Relaxed structures: Pnma Ca2Ge(100) on P-3m1 CaMg2As2(0001)

3 cells of Ca2Ge(100) on 8 of CaMg2As2(0001), with [001] along [11-20]; the film is strained by +3.8% and −3.6% in the plane and +0.1% along its normal. The learned potential PET-MAD placed the film on the substrate, for up to three pairs of terminations. DFT then relaxed up to 6 Å on each side of the interface, with the rest of the substrate held and the rest of the film rigid, and the same atoms of each slab alone.

The interface (48 As, 96 Ca, 36 Ge and 48 Mg atoms), relaxed in r2SCAN+rVV10:
228
Lattice="8.6709 0 0 0 15.0184 0 0 0 56" pbc="T T F"
Mg 2.165 1.256 6.689
Mg 6.5 1.256 6.689
Mg 4.333 5.011 6.689
Mg 8.668 5.011 6.689
Mg 2.165 8.765 6.689
Mg 6.5 8.765 6.689
Mg 4.333 12.52 6.689
Mg 8.668 12.52 6.689
As 4.334 2.506 7.308
As 8.669 2.506 7.308
As 2.166 6.261 7.308
As 6.501 6.261 7.308
As 4.334 10.015 7.308
As 8.669 10.015 7.308
As 2.166 13.77 7.308
As 6.501 13.77 7.308
Ca 0.004 0.004 9.142
Ca 4.339 0.004 9.142
Ca 2.171 3.759 9.142
Ca 6.507 3.759 9.142
Ca 0.004 7.513 9.142
Ca 4.339 7.513 9.142
Ca 2.171 11.268 9.142
Ca 6.507 11.268 9.142
As 2.168 1.251 10.89
As 6.503 1.251 10.89
As 0 5.006 10.89
As 4.336 5.006 10.89
As 2.168 8.76 10.89
As 6.503 8.76 10.89
As 0 12.515 10.89
As 4.336 12.515 10.89
Mg 0 2.503 11.708
Mg 4.335 2.503 11.708
Mg 2.168 6.258 11.708
Mg 6.503 6.258 11.708
Mg 0 10.012 11.708
Mg 4.335 10.012 11.708
Mg 2.168 13.767 11.708
Mg 6.503 13.767 11.708
Mg 2.168 1.252 13.61
Mg 6.503 1.252 13.61
Mg 0 5.006 13.61
Mg 4.335 5.006 13.61
Mg 2.168 8.761 13.61
Mg 6.503 8.761 13.61
Mg 0 12.515 13.61
Mg 4.335 12.515 13.61
As 0 2.503 14.429
As 4.335 2.503 14.429
As 2.168 6.258 14.429
As 6.503 6.258 14.429
As 0 10.012 14.429
As 4.335 10.012 14.429
As 2.168 13.767 14.429
As 6.503 13.767 14.429
Ca 0 0 16.209
Ca 4.335 0 16.209
Ca 2.168 3.755 16.209
Ca 6.503 3.755 16.209
Ca 0 7.509 16.209
Ca 4.335 7.509 16.209
Ca 2.168 11.264 16.209
Ca 6.503 11.264 16.209
As 2.168 1.252 17.989
As 6.503 1.252 17.989
As 0 5.006 17.989
As 4.335 5.006 17.989
As 2.168 8.761 17.989
As 6.503 8.761 17.989
As 0 12.515 17.989
As 4.335 12.515 17.989
Mg 0 2.503 18.807
Mg 4.335 2.503 18.807
Mg 2.168 6.258 18.807
Mg 6.503 6.258 18.807
Mg 0 10.012 18.807
Mg 4.335 10.012 18.807
Mg 2.168 13.767 18.807
Mg 6.503 13.767 18.807
Mg 2.168 1.252 20.709
Mg 6.503 1.252 20.709
Mg 0 5.006 20.709
Mg 4.335 5.006 20.709
Mg 2.168 8.761 20.709
Mg 6.503 8.761 20.709
Mg 0 12.515 20.709
Mg 4.335 12.515 20.709
As 4.34 2.497 21.502
As 2.173 6.257 21.499
As 6.499 6.259 21.511
As 4.343 10.013 21.52
As 8.668 10.011 21.528
As 2.187 13.773 21.539
As 6.482 13.76 21.509
As 0 2.508 21.633
Ca 8.611 14.74 23.245
Ca 2.46 3.948 23.252
Ca 6.256 3.902 23.262
Ca 8.655 7.466 23.311
Ca 2.22 11.209 23.309
Ca 6.464 11.253 23.346
Ca 4.415 0.034 23.374
Ca 4.367 7.514 23.38
Mg 8.65 2.505 24.373
As 2.163 8.492 24.948
As 0.095 12.489 25.046
As 2.253 1.526 25.072
As 6.478 8.88 25.125
As 6.601 1.115 25.159
As 8.541 4.893 25.279
As 4.47 5.008 25.303
As 4.3 12.545 25.261
Mg 0.159 9.92 25.722
Mg 2.195 14.015 25.866
Mg 4.046 9.938 26.031
Mg 6.504 6.514 26.128
Mg 6.594 13.405 26.31
Mg 2.286 4.067 26.519
Mg 6.382 3.539 26.64
Ca 4.336 1.165 27.242
Ca 0.178 1.398 27.247
Ca 0.68 7.042 27.251
Ca 3.899 6.972 27.673
Ca 0.633 12.213 27.825
Ca 3.97 12.25 28.291
Ge 2.156 9.694 28.553
Ge 2.148 14.583 28.775
Ge 6.568 6.983 28.936
Ge 2.193 4.841 28.977
Ge 6.693 12.337 29.029
Ge 6.491 2.171 29.094
Ca 7.867 9.58 29.408
Ca 8.045 4.574 29.584
Ca 8.004 14.736 29.902
Ca 4.719 4.535 30.422
Ca 4.47 9.41 30.526
Ca 1.737 2.274 30.643
Ca 4.585 14.81 30.675
Ca 1.472 7.101 30.881
Ca 1.401 12.053 31.072
Ca 6.671 7.105 31.932
Ca 6.613 12.112 31.958
Ca 6.736 2.196 32.091
Ge 8.188 9.637 32.523
Ge 3.847 2.131 32.747
Ge 8.191 4.676 32.679
Ge 3.847 7.137 32.747
Ge 3.847 12.143 32.747
Ge 8.165 14.607 32.783
Ca 2.339 4.633 33.41
Ca 2.339 9.639 33.41
Ca 2.339 14.645 33.41
Ca 5.786 4.648 34.473
Ca 5.786 9.654 34.473
Ca 5.786 14.66 34.473
Ca 0.269 2.125 34.728
Ca 0.269 7.132 34.728
Ca 0.269 12.138 34.728
Ca 3.717 2.142 35.787
Ca 3.717 7.149 35.787
Ca 3.717 12.155 35.787
Ge 2.213 4.64 36.446
Ge 2.213 9.646 36.446
Ge 2.213 14.652 36.446
Ge 6.549 2.138 36.564
Ge 6.549 7.144 36.564
Ge 6.549 12.15 36.564
Ca 8.054 4.644 37.221
Ca 8.054 9.65 37.221
Ca 8.054 14.656 37.221
Ca 4.606 4.629 38.281
Ca 4.606 9.635 38.281
Ca 4.606 14.641 38.281
Ca 1.45 2.143 38.536
Ca 1.45 7.149 38.536
Ca 1.45 12.155 38.536
Ca 6.677 2.129 39.6
Ca 6.677 7.135 39.6
Ca 6.677 12.141 39.6
Ge 8.181 4.633 40.263
Ge 8.181 9.64 40.263
Ge 8.181 14.646 40.263
Ge 3.847 2.131 40.37
Ge 3.847 7.137 40.37
Ge 3.847 12.143 40.37
Ca 2.339 4.633 41.033
Ca 2.339 9.639 41.033
Ca 2.339 14.645 41.033
Ca 5.786 4.648 42.096
Ca 5.786 9.654 42.096
Ca 5.786 14.66 42.096
Ca 0.269 2.125 42.351
Ca 0.269 7.132 42.351
Ca 0.269 12.138 42.351
Ca 3.717 2.142 43.41
Ca 3.717 7.149 43.41
Ca 3.717 12.155 43.41
Ge 2.213 4.64 44.068
Ge 2.213 9.646 44.068
Ge 2.213 14.652 44.068
Ge 6.549 2.138 44.186
Ge 6.549 7.144 44.186
Ge 6.549 12.15 44.186
Ca 8.056 4.638 44.773
Ca 8.056 9.644 44.773
Ca 8.056 14.65 44.773
Ca 4.618 4.642 45.904
Ca 4.618 9.648 45.904
Ca 4.618 14.654 45.904
Ca 1.458 2.139 46.248
Ca 1.458 7.145 46.248
Ca 1.458 12.151 46.248
Ca 6.78 2.138 47.181
Ca 6.78 7.144 47.181
Ca 6.78 12.151 47.181
Ge 8.129 4.641 47.705
Ge 8.129 9.648 47.705
Ge 8.129 14.654 47.705
Ge 3.931 2.144 48.3
Ge 3.931 7.15 48.3
Ge 3.931 12.156 48.3
Ca 2.074 4.644 48.832
Ca 2.074 9.65 48.832
Ca 2.074 14.656 48.832
Ca 5.657 4.641 49.371
Ca 5.657 9.647 49.371
Ca 5.657 14.653 49.371

The strained slab of Pnma Ca2Ge(100) alone (72 Ca and 36 Ge atoms), relaxed in r2SCAN+rVV10:
108
Lattice="8.6709 0 0 0 15.0184 0 0 0 35.84" pbc="T T F"
Ca 0.466 2.123 6.953
Ca 0.466 7.127 6.954
Ca 0.466 12.138 6.954
Ca 4.049 2.121 7.458
Ca 4.048 7.127 7.457
Ca 4.047 12.131 7.457
Ge 2.178 4.625 8.044
Ge 2.177 9.631 8.044
Ge 2.178 14.637 8.044
Ge 6.657 2.123 8.607
Ge 6.657 7.128 8.607
Ge 6.656 12.137 8.607
Ca 7.995 4.625 9.133
Ca 7.992 9.632 9.128
Ca 7.995 14.639 9.133
Ca 4.623 4.626 10.056
Ca 4.621 9.63 10.058
Ca 4.622 14.633 10.055
Ca 1.487 2.117 10.417
Ca 1.482 7.127 10.421
Ca 1.482 12.129 10.421
Ca 6.704 2.124 11.541
Ca 6.703 7.13 11.541
Ca 6.703 12.136 11.541
Ge 3.879 2.116 12.248
Ge 8.229 4.627 12.175
Ge 3.879 7.122 12.248
Ge 8.23 9.633 12.172
Ge 3.879 12.129 12.248
Ge 8.23 14.638 12.174
Ca 2.371 4.619 12.911
Ca 2.371 9.625 12.911
Ca 2.371 14.631 12.911
Ca 5.818 4.634 13.973
Ca 5.818 9.64 13.973
Ca 5.818 14.646 13.973
Ca 0.301 2.111 14.229
Ca 0.301 7.117 14.229
Ca 0.301 12.123 14.229
Ca 3.749 2.128 15.287
Ca 3.749 7.134 15.287
Ca 3.749 12.14 15.287
Ge 2.245 4.626 15.946
Ge 2.245 9.632 15.946
Ge 2.245 14.638 15.946
Ge 6.581 2.124 16.064
Ge 6.581 7.13 16.064
Ge 6.581 12.136 16.064
Ca 8.086 4.63 16.722
Ca 8.086 9.636 16.722
Ca 8.086 14.642 16.722
Ca 4.638 4.615 17.781
Ca 4.638 9.621 17.781
Ca 4.638 14.627 17.781
Ca 1.482 2.129 18.036
Ca 1.482 7.135 18.036
Ca 1.482 12.141 18.036
Ca 6.709 2.115 19.1
Ca 6.709 7.121 19.1
Ca 6.709 12.127 19.1
Ge 8.213 4.619 19.763
Ge 8.213 9.625 19.763
Ge 8.213 14.632 19.763
Ge 3.879 2.116 19.87
Ge 3.879 7.122 19.87
Ge 3.879 12.129 19.87
Ca 2.371 4.619 20.533
Ca 2.371 9.625 20.533
Ca 2.371 14.631 20.533
Ca 5.818 4.634 21.596
Ca 5.818 9.64 21.596
Ca 5.818 14.646 21.596
Ca 0.301 2.111 21.851
Ca 0.301 7.117 21.851
Ca 0.301 12.123 21.851
Ca 3.749 2.128 22.91
Ca 3.749 7.134 22.91
Ca 3.749 12.14 22.91
Ge 2.245 4.626 23.569
Ge 2.245 9.632 23.569
Ge 2.245 14.638 23.569
Ge 6.581 2.124 23.687
Ge 6.581 7.13 23.687
Ge 6.581 12.136 23.687
Ca 8.088 4.623 24.273
Ca 8.088 9.63 24.273
Ca 8.088 14.636 24.273
Ca 4.65 4.627 25.404
Ca 4.65 9.633 25.404
Ca 4.65 14.64 25.404
Ca 1.49 2.125 25.748
Ca 1.49 7.131 25.748
Ca 1.49 12.137 25.748
Ca 6.812 2.124 26.681
Ca 6.812 7.13 26.681
Ca 6.812 12.136 26.681
Ge 8.161 4.627 27.206
Ge 8.161 9.633 27.206
Ge 8.161 14.639 27.206
Ge 3.963 2.13 27.8
Ge 3.963 7.136 27.8
Ge 3.963 12.142 27.8
Ca 2.106 4.629 28.332
Ca 2.106 9.635 28.332
Ca 2.106 14.642 28.332
Ca 5.689 4.627 28.871
Ca 5.689 9.633 28.871
Ca 5.689 14.639 28.871
